Relaxed surfaces of K2Se22Zn21 (P1)

Miller indices refer to the conventional cell with roughly a = 6.9 Å, b = 4.0 Å, c = 37.2 Å, alpha = 90.0°, beta = 90.0°, gamma = 90.0°. A slab's termination, or an adsorbate's site, needn't be the most stable one. Unless it was free, the lattice is the bulk crystal's, which may come from another functional.

A (010) slab (6 K, 66 Se and 63 Zn atoms), relaxed in r2SCAN+rVV10 with the first 45 atoms held:
135
Lattice="6.9344 0 0 -0.1488 37.1817 0 0 0 26.3454" pbc="T T F"
Se 2.274 18.583 11.766
Zn 4.578 18.654 12.125
Se 4.628 2.285 12.44
Zn 0.001 3.184 12.438
Se -0.003 5.614 12.433
Zn 2.306 6.418 12.431
Se 2.305 8.859 12.425
Zn 4.609 9.68 12.425
Se 4.605 12.121 12.417
Zn -0.015 12.907 12.415
Se -0.013 15.35 12.427
Se -0.135 34.868 12.449
K 2.171 37.173 12.445
Zn 2.256 16.302 12.546
Se 4.457 21.764 12.503
Zn 4.508 24.227 12.464
Se 6.814 25.04 12.47
Zn 6.812 27.484 12.468
Se 2.188 28.29 12.462
Zn 2.186 30.735 12.458
Se 4.493 31.544 12.457
Zn 4.49 33.977 12.452
Zn 2.109 20.806 12.647
Se 5.973 18.583 14.086
Se 1.158 2.291 14.433
Zn 3.468 3.185 14.431
Se 3.465 5.615 14.426
Zn 5.771 6.427 14.424
Se 5.768 8.869 14.42
Zn 1.144 9.672 14.416
Se 1.147 12.112 14.41
Zn 3.447 12.951 14.405
Zn 5.74 16.098 14.413
Se 1.026 31.546 14.449
Zn 1.023 33.979 14.444
Se 3.33 34.874 14.442
K 5.638 37.176 14.437
Se 3.414 15.389 14.487
Zn 5.703 21.074 14.484
Zn 1.045 24.243 14.462
Se 3.354 25.045 14.456
Zn 3.351 27.49 14.456
Se 5.655 28.301 14.458
Zn 5.653 30.745 14.452
Se 1.062 21.816 14.58
Se 2.335 18.547 7.703
K 2.156 37.17 8.05
Se 6.85 5.708 8.291
Se 2.23 8.919 8.281
Se 4.521 12.185 8.275
Se 6.824 15.408 8.269
Se -0.05 24.918 8.304
Se 2.245 28.189 8.317
Se 4.562 31.411 8.313
Se 4.581 2.318 8.356
Se 4.455 21.612 8.436
Se -0.096 34.796 8.364
Zn 4.426 18.8 8.611
Zn 1.998 6.624 8.947
Zn 4.29 9.886 8.927
Zn 6.605 13.099 8.911
Zn 1.914 16.468 8.937
Zn 6.559 3.438 8.964
Zn 4.826 23.988 8.975
Zn 0.175 27.235 8.955
Zn 2.481 30.497 8.972
Zn 4.855 33.691 8.976
Zn 2.311 20.59 9.064
Se 6.089 18.557 10.18
Zn 3.494 12.912 10.349
K 5.635 37.16 10.254
Se 1.164 2.273 10.415
Zn 3.502 3.089 10.358
Zn 5.802 6.379 10.372
Zn 1.193 9.615 10.356
Se 1.18 12.098 10.446
Zn 5.79 16.009 10.364
Zn 0.988 24.279 10.402
Zn 3.294 27.524 10.395
Zn 5.615 30.767 10.398
Zn 0.983 34.051 10.372
Se 3.32 34.862 10.424
Se 3.49 5.579 10.472
Se 5.798 8.859 10.458
Se 3.423 15.402 10.481
Zn 5.651 21.091 10.49
Se 3.318 25.028 10.484
Se 5.621 28.277 10.49
Se 0.996 31.553 10.495
Se 1.008 21.817 10.602
Se 2.126 18.58 15.731
Zn 4.455 18.713 16.028
Se 0.015 5.587 16.383
Se 2.325 8.853 16.382
Se 4.619 12.112 16.378
Se 0.016 15.345 16.386
Se 6.806 25.042 16.443
Se 2.161 28.302 16.419
Se 4.469 31.577 16.407
Se 4.628 2.28 16.454
Zn 0.028 3.099 16.512
Zn 2.329 6.379 16.485
Zn 4.645 9.636 16.487
Zn 0.015 12.87 16.478
Se 4.531 21.775 16.485
Zn 4.482 24.264 16.516
Zn 6.773 27.526 16.531
Zn 2.156 30.782 16.512
Zn 4.456 34.07 16.525
Se 6.792 34.882 16.463
Zn 2.281 16.331 16.609
K 2.166 37.177 16.626
Zn 2.198 20.809 16.655
Zn 3.086 3.447 17.902
Zn 5.453 6.634 17.904
Zn 0.812 9.875 17.911
Zn 3.091 13.142 17.897
Zn 5.397 16.277 17.901
Zn 6.219 20.719 17.917
Zn 1.395 23.977 17.948
Zn 3.67 27.269 17.946
Zn 5.962 30.531 17.932
Zn 1.397 33.721 17.917
Se 5.207 18.623 18.308
Se 1.106 2.334 18.515
Se 3.377 34.833 18.524
Se 3.374 5.716 18.569
Se 5.68 8.927 18.558
Se 1.037 12.165 18.554
Se 3.313 15.414 18.596
Se 3.45 24.973 18.585
Se 5.729 28.237 18.594
Se 1.107 31.45 18.59
Se 1.254 21.701 18.687
K 5.775 0.009 18.845

A (001) slab (4 K, 44 Se and 42 Zn atoms), relaxed in r2SCAN+rVV10 with the first 64 atoms held:
90
Lattice="7.9713 0 0 3.9807 6.9344 0 0 0 50.5904" pbc="T T F"
Se 1.999 3.427 12.016
Se 5.985 3.427 12.016
Se 3.983 6.904 12.015
Se 7.968 6.904 12.015
Zn 1.995 3.431 14.461
Zn 5.98 3.431 14.461
Zn 3.981 6.905 14.458
Zn 7.966 6.905 14.458
Se 1.993 1.126 15.272
Se 5.979 1.126 15.272
Se 3.987 4.595 15.264
Se 7.972 4.595 15.264
Zn 1.995 1.129 17.716
Zn 5.981 1.129 17.716
Zn 3.986 4.596 17.709
Zn 7.972 4.596 17.709
Se 3.988 2.29 18.518
Se 7.973 2.29 18.518
Se 5.979 5.755 18.516
Se 9.964 5.755 18.516
Zn 5.979 5.759 20.949
Zn 9.965 5.759 20.949
Zn 3.988 2.293 20.951
Zn 7.974 2.293 20.951
Se 1.995 3.451 21.845
Se 5.981 3.451 21.845
Se 3.986 6.918 21.842
Se 7.972 6.918 21.842
K 1.998 1.143 24.146
K 5.983 1.143 24.146
K 3.988 4.612 24.147
K 7.974 4.612 24.147
Se 3.99 2.304 26.441
Se 7.976 2.304 26.441
Se 5.981 5.772 26.443
Se 9.966 5.772 26.443
Zn 1.997 3.463 27.338
Zn 5.983 3.463 27.338
Zn 3.987 6.931 27.34
Zn 7.973 6.931 27.34
Se 0.007 0 29.77
Se 3.993 0 29.77
Se 1.998 3.465 29.767
Se 5.984 3.465 29.767
Zn 2 1.159 30.579
Zn 5.986 1.159 30.579
Zn 3.991 4.625 30.574
Zn 7.976 4.625 30.574
Se 2 1.162 33.022
Se 5.985 1.162 33.022
Se 3.992 4.626 33.015
Se 7.977 4.626 33.015
Zn 3.992 2.322 33.836
Zn 7.978 2.322 33.836
Zn 5.984 5.786 33.824
Zn 9.97 5.786 33.824
Se 3.996 2.327 36.277
Se 7.982 2.327 36.277
Se 5.986 5.784 36.264
Se 9.972 5.784 36.264
Zn 0.012 0.012 37.063
Zn 3.998 0.012 37.063
Zn 2.005 3.483 37.103
Zn 5.991 3.483 37.103
Zn 3.973 4.584 5.887
Zn 2.133 1.027 8.639
Zn 5.846 1.028 8.64
Zn 7.97 4.735 8.64
Se 7.974 2.269 8.726
Se 3.989 2.459 8.704
Se 5.806 5.637 8.714
Se 10.133 5.638 8.714
Zn 3.992 2.286 11.156
Zn 7.978 2.274 11.218
Zn 5.966 5.732 11.167
Zn 9.971 5.732 11.167
Se 5.991 3.326 39.481
Se 4.051 6.931 39.512
Se 7.925 6.931 39.512
Se 9.977 3.562 39.607
Zn 4.123 4.633 40.333
Zn 7.859 4.632 40.333
Zn 5.993 0.998 40.383
Zn 2.008 1.221 40.417
Se 5.994 0.805 42.812
Zn 4.176 2.345 42.845
Zn 7.81 2.345 42.845
Se 4.784 4.67 42.77
Se 7.2 4.671 42.769
Se 2.008 1.349 42.855

A (101) slab (4 K, 44 Se and 42 Zn atoms), relaxed in r2SCAN+rVV10 with the first 34 atoms held:
90
Lattice="3.9856 0 0 -0.0708 37.8503 0 0 0 29.1377" pbc="T T F"
Zn 1.991 8.889 12.214
Se 0.027 14.717 12.228
Se 1.92 34.53 12.156
Zn 1.926 20.527 12.429
Zn -0.007 12.307 12.739
K 3.913 37.003 12.866
Zn 3.908 23.878 12.989
Se 1.603 18.128 13.122
Zn 2.006 15.632 13.324
Se 3.923 21.479 13.449
Zn 1.916 27.277 13.524
Se 1.99 1.632 13.575
Se 1.914 24.88 13.982
Se -0.002 5.117 14.093
Zn 3.91 30.687 14.055
Zn -0.003 2.726 14.546
Se 3.909 28.289 14.511
Se 1.993 8.523 14.629
Zn 1.918 34.084 14.592
Se 1.917 31.697 15.044
Zn 1.991 6.122 15.084
Se -0.002 11.94 15.156
Zn 0 9.539 15.612
Se 3.91 35.182 15.562
Se 2.101 15.332 15.716
Zn 0.057 20.968 15.855
Zn 1.988 12.945 16.153
Se 3.266 18.73 16.3
K 1.917 37.653 16.273
Zn 1.909 24.487 16.4
Zn 0.166 16.517 16.554
Se 1.995 22.086 16.823
Zn 3.908 27.914 16.928
Se 3.98 2.283 16.981
Se 1.962 7.406 7.55
Se 1.919 30.228 8.096
Se 3.94 10.77 8.195
Zn 1.921 32.51 8.383
Zn 3.955 8.456 8.639
Se 1.924 14.056 8.643
Se 3.913 33.87 8.739
Zn 1.974 5.755 9.042
K 1.92 36.415 9.118
Zn 1.946 11.636 9.189
Se 3.58 17.37 9.405
Zn 1.521 18.699 9.523
Zn 3.919 14.675 9.683
Se 2.501 20.776 10.041
Se 3.982 0.894 10.071
Zn 1.618 22.915 10.16
Zn 1.904 30.318 10.416
Se 3.687 24.221 10.471
Zn 3.894 26.61 10.669
Se 1.989 4.363 10.83
Zn 1.989 1.733 11.099
Se 1.896 27.75 11.094
Se -0.005 7.912 11.162
Zn 3.912 33.47 11.197
Zn -0.005 5.531 11.733
Se 3.9 31.044 11.652
Se 1.983 11.338 11.76
Zn 3.624 17.533 11.815
Se 3.904 25.49 17.368
Zn 1.916 31.281 17.404
Se 1.984 5.734 17.481
Zn 1.987 3.318 17.95
Se 3.967 8.966 18.012
Se 1.915 28.906 17.976
Zn 3.91 35.07 18.04
Se 3.909 32.453 18.304
Zn 1.974 10.058 18.503
Zn 3.583 19.524 18.55
Zn -0.01 6.434 18.723
Se 1.948 12.46 18.664
Zn 3.937 13.661 19.023
Se 3.938 16.006 19.096
Se 1.917 35.916 19.065
Zn 1.914 22.385 19.245
Zn 1.941 17.28 19.497
Zn 3.902 25.213 19.923
K 3.981 0.376 20.031
Se 1.573 19.52 19.983
Zn 3.907 31.061 20.093
Se 1.989 2.923 20.407
Se 3.907 22.762 20.413
Zn 1.913 28.366 20.497
Zn -0.004 4.281 20.768
Se 1.909 26.05 20.945
Se -0.004 6.565 21.04
Se 3.906 29.415 21.589

A (103) slab (4 K, 44 Se and 42 Zn atoms), relaxed in r2SCAN+rVV10 with the first 35 atoms held:
90
Lattice="3.9856 0 0 -0.0807 42.6786 0 0 0 28.61" pbc="T T F"
Zn 1.987 3.377 11.993
Se 2.097 17.397 12.098
Zn 1.906 31.421 12.249
Se 1.907 36.095 12.279
Zn 0.161 18.787 12.514
Se -0.007 14.003 12.651
Zn 3.898 28.03 12.827
Se 3.899 32.696 12.861
Se 1.988 10.597 13.242
Zn 1.983 15.274 13.275
Zn 1.916 24.675 13.366
Se 1.904 29.296 13.449
Zn 3.619 21.873 13.609
Se -0.007 7.198 13.821
Zn -0.005 11.874 13.849
Se 3.913 25.903 14.029
Zn 3.898 39.912 14.109
Se 1.985 3.73 14.443
Zn 1.986 8.467 14.439
K 3.978 1.154 14.562
Zn 1.905 36.519 14.686
Se 1.905 41.263 14.679
Se 1.593 22.623 14.789
Zn -0.008 5.077 15.013
Se 0.017 19.105 15.03
Zn 3.899 33.112 15.272
Se 3.898 37.793 15.3
Se 1.977 15.709 15.68
Zn 1.996 20.321 15.777
Zn 1.9 29.695 15.865
Se 1.905 34.39 15.883
Se -0.011 12.305 16.257
Zn -0.017 16.984 16.284
Zn 0.047 26.187 16.472
Se 3.895 30.982 16.467
Se -0.003 3.819 7.655
K 3.901 40.726 8.045
Se 1.989 0.357 8.409
Se 1.909 38.029 8.554
Zn 1.989 4.519 8.711
Zn 3.902 36.821 8.716
Zn 3.91 29.835 8.792
Zn 3.982 1.692 8.867
Se 0.033 15.689 8.871
Se 3.902 34.488 9.197
Zn 1.909 33.241 9.331
Se 2.003 12.302 9.522
Se 1.915 30.961 9.777
Zn 2.025 16.304 9.898
Se 0.003 8.943 10.062
Zn 0.011 13.46 10.058
Se 3.9 27.707 10.291
Zn 1.898 26.487 10.431
Zn 1.996 10.162 10.621
Se 1.99 5.553 10.887
Zn 0.273 22.784 10.887
Se 2.17 24.159 10.895
Zn -0.002 6.908 11.223
Zn 1.907 38.314 11.181
Se 3.98 2.089 11.427
Se 3.231 20.807 11.526
K 1.907 42.224 11.49
Se 3.9 39.588 11.578
Zn 3.9 34.859 11.807
Zn -0.009 10.057 16.867
Zn 1.98 13.548 16.936
Se 2.003 27.47 17.021
Se 1.984 8.827 17.065
Zn 1.905 41.483 17.183
Zn 1.984 6.47 17.427
Se -0.008 5.249 17.591
Se 3.978 0.135 17.705
Zn 1.674 22.938 17.761
Zn 3.897 38.242 17.778
Se 3.719 24.212 17.886
K 1.985 2.491 17.988
Se 2.614 20.784 18.09
Zn 1.901 34.918 18.373
Se 1.904 39.426 18.47
Zn 1.688 18.744 18.664
Se 3.762 17.398 18.779
Zn 3.888 31.604 18.965
Se 3.894 36.136 19.005
Zn -0.024 15.033 19.263
Se 1.963 13.795 19.388
Zn 1.89 28.296 19.559
Se 1.895 32.818 19.569
Zn 3.813 25.537 19.99
Se 3.884 29.452 20.104
Se 1.82 26.172 20.975
